Relaxed crystal structures

ScAsO4 (I41/amd), relaxed in r2SCAN0:
{"group": "I4_1/amd", "origin": 2, "cell": {"a": 6.682, "c": 6.087}, "sites": [["Sc", "4a", 0, 0.75, 0.125], ["As", "4b", 0, 0.25, 0.375], ["O", "16h", 0, 0.0632, 0.1936]]}

Sc8SbO4(AsO4)7 (I-42m), relaxed in r2SCAN:
{"group": "I-42m", "cell": {"a": 9.53, "c": 12.375}, "sites": [["Sc", "4e", 0, 0, 0.2549], ["Sc", "4c", 0, 0.5, 0], ["Sc", "8i", 0.2487, 0.2487, 0.3704], ["Sb", "2a", 0, 0, 0], ["As", "2b", 0, 0, 0.5], ["As", "4d", 0, 0.5, 0.25], ["As", "8i", 0.2484, 0.2484, 0.1223], ["O", "8i", 0.0983, 0.0983, 0.8948], ["O", "8i", 0.0936, 0.0936, 0.4098], ["O", "16j", 0.5904, 0.096, 0.1592], ["O", "8i", 0.3431, 0.3431, 0.2102], ["O", "8i", 0.1566, 0.1566, 0.2156], ["O", "16j", 0.3392, 0.1524, 0.0317]]}

Sc7Ga(AsO4)8 (I-42m), relaxed in r2SCAN:
{"group": "I-42m", "cell": {"a": 9.437, "c": 12.274}, "sites": [["Ga", "2a", 0, 0, 0], ["Sc", "2b", 0, 0, 0.5], ["Sc", "4d", 0, 0.5, 0.25], ["Sc", "8i", 0.2494, 0.2494, 0.1264], ["As", "4e", 0, 0, 0.2536], ["As", "4c", 0, 0.5, 0], ["As", "8i", 0.2582, 0.2582, 0.3765], ["O", "8i", 0.0948, 0.0948, 0.1643], ["O", "8i", 0.0931, 0.0931, 0.6532], ["O", "16j", 0.5938, 0.0938, 0.4084], ["O", "8i", 0.3525, 0.3525, 0.4699], ["O", "8i", 0.1629, 0.1629, 0.4663], ["O", "16j", 0.3507, 0.1631, 0.2849]]}

Sc2In(AsO4)3 (Imma), relaxed in r2SCAN:
{"group": "Imma", "cell": {"a": 20.277, "b": 6.765, "c": 6.149}, "sites": [["In", "4e", 0, 0.25, 0.8761], ["Sc", "8i", 0.3328, 0.25, 0.8747], ["As", "4e", 0, 0.25, 0.3771], ["As", "8i", 0.3325, 0.25, 0.3742], ["O", "8h", 0, 0.0648, 0.194], ["O", "16j", 0.3328, 0.0637, 0.192], ["O", "8i", 0.063, 0.25, 0.5551], ["O", "8i", 0.2706, 0.25, 0.5575], ["O", "8i", 0.3936, 0.25, 0.561]]}

MgSc6Hf(AsO4)8 (I-42m), relaxed in r2SCAN:
{"group": "I-42m", "cell": {"a": 9.491, "c": 12.258}, "sites": [["Mg", "2a", 0, 0, 0], ["Hf", "2b", 0, 0, 0.5], ["Sc", "4d", 0, 0.5, 0.25], ["Sc", "8i", 0.2467, 0.2467, 0.1255], ["As", "4e", 0, 0, 0.2513], ["As", "4c", 0, 0.5, 0], ["As", "8i", 0.253, 0.253, 0.3756], ["O", "8i", 0.0953, 0.0953, 0.1648], ["O", "8i", 0.0922, 0.0922, 0.6531], ["O", "16j", 0.5949, 0.0922, 0.4085], ["O", "8i", 0.3435, 0.3435, 0.4694], ["O", "8i", 0.1553, 0.1553, 0.4641], ["O", "16j", 0.3466, 0.1595, 0.284]]}

LiSc5Hf2(AsO4)8 (I-42m), relaxed in r2SCAN:
{"group": "I-42m", "cell": {"a": 9.478, "c": 12.289}, "sites": [["Li", "2a", 0, 0, 0], ["Sc", "2b", 0, 0, 0.5], ["Hf", "4d", 0, 0.5, 0.25], ["Sc", "8i", 0.2462, 0.2462, 0.1219], ["As", "4e", 0, 0, 0.2535], ["As", "4c", 0, 0.5, 0], ["As", "8i", 0.2537, 0.2537, 0.3767], ["O", "8i", 0.0999, 0.0999, 0.1731], ["O", "8i", 0.0951, 0.0951, 0.6546], ["O", "16j", 0.5929, 0.0899, 0.4061], ["O", "8i", 0.344, 0.344, 0.4692], ["O", "8i", 0.1566, 0.1566, 0.4631], ["O", "16j", 0.3501, 0.1597, 0.2846]]}

Sc2HfSiO4(AsO4)2 (Imma), relaxed in r2SCAN:
{"group": "Imma", "cell": {"a": 6.665, "b": 6.67, "c": 18.286}, "sites": [["Hf", "4e", 0, 0.25, 0.9578], ["Sc", "4e", 0, 0.25, 0.3017], ["Sc", "4e", 0, 0.25, 0.6183], ["As", "4e", 0, 0.25, 0.1269], ["As", "4e", 0, 0.25, 0.7896], ["Si", "4e", 0, 0.25, 0.4589], ["O", "8h", 0, 0.0651, 0.0626], ["O", "8i", 0.1888, 0.25, 0.1855], ["O", "8h", 0, 0.0646, 0.4013], ["O", "8i", 0.1899, 0.25, 0.5164], ["O", "8h", 0, 0.061, 0.73], ["O", "8i", 0.1826, 0.25, 0.8547]]}

Sc2ZrSiO4(AsO4)2 (Imma), relaxed in r2SCAN:
{"group": "Imma", "cell": {"a": 6.677, "b": 6.689, "c": 18.306}, "sites": [["Zr", "4e", 0, 0.25, 0.9577], ["Sc", "4e", 0, 0.25, 0.3016], ["Sc", "4e", 0, 0.25, 0.6184], ["As", "4e", 0, 0.25, 0.1274], ["As", "4e", 0, 0.25, 0.7892], ["Si", "4e", 0, 0.25, 0.4587], ["O", "8h", 0, 0.0654, 0.0633], ["O", "8i", 0.1887, 0.25, 0.1858], ["O", "8h", 0, 0.0649, 0.4013], ["O", "8i", 0.1891, 0.25, 0.5165], ["O", "8h", 0, 0.0611, 0.7298], ["O", "8i", 0.1832, 0.25, 0.8539]]}

Sc4HfSiO4(AsO4)4 (Imma), relaxed in r2SCAN:
{"group": "Imma", "cell": {"a": 6.682, "b": 6.691, "c": 30.536}, "sites": [["Hf", "4e", 0, 0.25, 0.9749], ["Sc", "4e", 0, 0.25, 0.1766], ["Sc", "4e", 0, 0.25, 0.3802], ["Sc", "4e", 0, 0.25, 0.5713], ["Sc", "4e", 0, 0.25, 0.7737], ["As", "4e", 0, 0.25, 0.0755], ["As", "4e", 0, 0.25, 0.2761], ["As", "4e", 0, 0.25, 0.6738], ["As", "4e", 0, 0.25, 0.8746], ["Si", "4e", 0, 0.25, 0.4752], ["O", "8h", 0, 0.0651, 0.0373], ["O", "8i", 0.1869, 0.25, 0.1111], ["O", "8h", 0, 0.063, 0.2389], ["O", "8i", 0.1895, 0.25, 0.312], ["O", "8h", 0, 0.0649, 0.4407], ["O", "8i", 0.1902, 0.25, 0.5097], ["O", "8h", 0, 0.0622, 0.6373], ["O", "8i", 0.1875, 0.25, 0.711], ["O", "8h", 0, 0.0614, 0.8388], ["O", "8i", 0.1821, 0.25, 0.9133]]}

Sc4HfSiO4(AsO4)4 (Imma), relaxed in r2SCAN:
{"group": "Imma", "cell": {"a": 33.511, "b": 6.691, "c": 6.084}, "sites": [["Hf", "4e", 0, 0.25, 0.8669], ["Sc", "8i", 0.1998, 0.25, 0.8752], ["Sc", "8i", 0.4021, 0.25, 0.879], ["Si", "4e", 0, 0.25, 0.374], ["As", "8i", 0.1995, 0.25, 0.3758], ["As", "8i", 0.4003, 0.25, 0.3748], ["O", "8h", 0, 0.0674, 0.1935], ["O", "8i", 0.0361, 0.25, 0.5552], ["O", "16j", 0.1997, 0.0628, 0.1912], ["O", "8i", 0.1618, 0.25, 0.5574], ["O", "8i", 0.2372, 0.25, 0.5588], ["O", "16j", 0.401, 0.062, 0.1929], ["O", "8i", 0.3633, 0.25, 0.5593], ["O", "8i", 0.4381, 0.25, 0.5591]]}

Sc4HfSiO4(AsO4)4 (I41/a), relaxed in r2SCAN:
{"group": "I4_1/a", "origin": 1, "cell": {"a": 14.989, "c": 6.079}, "sites": [["Hf", "4b", 0, 0, 0.5], ["Sc", "16f", 0.4014, 0.8044, 0.5042], ["Si", "4a", 0, 0, 0], ["As", "16f", 0.3995, 0.8003, -0.0009], ["O", "16f", 0.0721, 0.9637, 0.818], ["O", "16f", 0.4751, 0.7631, 0.8175], ["O", "16f", 0.3245, 0.8389, 0.8183], ["O", "16f", 0.4374, 0.8758, 0.1843], ["O", "16f", 0.3632, 0.7261, 0.1849]]}

Sc7Ga(AsO4)8 (Fmm2), no spin, relaxed in r2SCAN:
{"group": "Fmm2", "cell": {"a": 13.355, "b": 13.323, "c": 12.296}, "sites": [["Ga", "4a", 0, 0, 0.019], ["Sc", "4a", 0, 0, 0.5013], ["Sc", "8b", 0.25, 0.25, 0.2502], ["Sc", "8c", 0, 0.251, 0.1257], ["Sc", "8d", 0.2477, 0, 0.8731], ["As", "4a", 0, 0, 0.2565], ["As", "4a", 0, 0, 0.7458], ["As", "8b", 0.25, 0.25, 0], ["As", "8c", 0, 0.26, 0.3767], ["As", "8d", 0.258, 0, 0.6237], ["O", "8c", 0, 0.0933, 0.1637], ["O", "8d", 0.0975, 0, 0.8296], ["O", "8c", 0, 0.0929, 0.6516], ["O", "8d", 0.0934, 0, 0.3478], ["O", "16e", 0.2499, 0.3439, 0.4084], ["O", "16e", 0.3438, 0.2502, 0.5913], ["O", "8c", 0, 0.3541, 0.4702], ["O", "8d", 0.3526, 0, 0.5303], ["O", "8c", 0, 0.1638, 0.4656], ["O", "8d", 0.1632, 0, 0.534], ["O", "16e", 0.0935, 0.2575, 0.2847], ["O", "16e", 0.2588, 0.0941, 0.7148]]}

Sc7Ga(AsO4)8 (Cmm2), no spin, relaxed in r2SCAN:
{"group": "Cmm2", "cell": {"a": 13.363, "b": 13.346, "c": 6.132}, "sites": [["Ga", "2a", 0, 0, 0.0256], ["Sc", "2b", 0, 0.5, -0.0014], ["Sc", "4c", 0.25, 0.25, 0.5002], ["Sc", "4e", 0, 0.2487, 0.2516], ["Sc", "4d", 0.2486, 0, 0.7471], ["As", "2a", 0, 0, 0.504], ["As", "2b", 0, 0.5, 0.4995], ["As", "4c", 0.25, 0.25, 0], ["As", "4e", 0, 0.2439, 0.7533], ["As", "4d", 0.2458, 0, 0.247], ["O", "4e", 0, 0.0925, 0.315], ["O", "4d", 0.0953, 0, 0.679], ["O", "4e", 0, 0.4063, 0.3154], ["O", "4d", 0.4066, 0, 0.6838], ["O", "8f", 0.2496, 0.3438, 0.8167], ["O", "8f", 0.3438, 0.2506, 0.183], ["O", "4e", 0, 0.1492, 0.9382], ["O", "4e", 0, 0.339, 0.9343], ["O", "8f", 0.0935, 0.2466, 0.5693], ["O", "4d", 0.1505, 0, 0.0635], ["O", "4d", 0.3399, 0, 0.0641], ["O", "8f", 0.2492, 0.0939, 0.4299]]}

Sc7Ga(AsO4)8 (C2/m), relaxed in r2SCAN:
{"group": "C2/m", "cell": {"a": 16.429, "b": 11.04, "c": 6.633, "beta": 90.25}, "sites": [["Ga", "2a", 0, 0, 0], ["Sc", "2b", 0, 0.5, 0], ["Sc", "2c", 0, 0, 0.5], ["Sc", "2d", 0, 0.5, 0.5], ["Sc", "4e", 0.25, 0.25, 0], ["Sc", "4f", 0.25, 0.25, 0.5], ["As", "4i", 0.1723, 0, 0.2458], ["As", "4i", 0.677, 0, 0.2506], ["As", "8j", 0.4277, 0.252, 0.244], ["O", "4i", 0.1151, 0, 0.036], ["O", "4i", 0.1216, 0, 0.4611], ["O", "4i", 0.6228, 0, 0.0393], ["O", "4i", 0.6229, 0, 0.4612], ["O", "8j", 0.3726, 0.2488, 0.0344], ["O", "8j", 0.3728, 0.2518, 0.4542], ["O", "8j", 0.2343, 0.125, 0.2459], ["O", "8j", 0.7382, 0.1259, 0.2511], ["O", "8j", 0.4883, 0.1252, 0.2492], ["O", "8j", 0.4879, 0.3795, 0.2403]]}

Sc7Ga(AsO4)8 (P-4m2), relaxed in r2SCAN:
{"group": "P-4m2", "cell": {"a": 6.69, "c": 12.232}, "sites": [["Sc", "1a", 0, 0, 0], ["Sc", "2f", 0.5, 0.5, 0.2506], ["Sc", "2g", 0, 0.5, 0.1263], ["Sc", "2g", 0, 0.5, 0.625], ["Ga", "1d", 0, 0, 0.5], ["As", "1b", 0.5, 0.5, 0], ["As", "1c", 0.5, 0.5, 0.5], ["As", "2e", 0, 0, 0.2522], ["As", "2g", 0, 0.5, 0.3768], ["As", "2g", 0, 0.5, 0.8755], ["O", "4j", 0.1858, 0, 0.345], ["O", "4j", 0.1871, 0, 0.8399], ["O", "4j", 0.3098, 0, 0.5313], ["O", "4j", 0.3124, 0, 0.033], ["O", "4k", 0.1872, 0.5, 0.2848], ["O", "4k", 0.1871, 0.5, 0.7836], ["O", "4k", 0.3125, 0.5, 0.0917], ["O", "4k", 0.3128, 0.5, 0.5916]]}
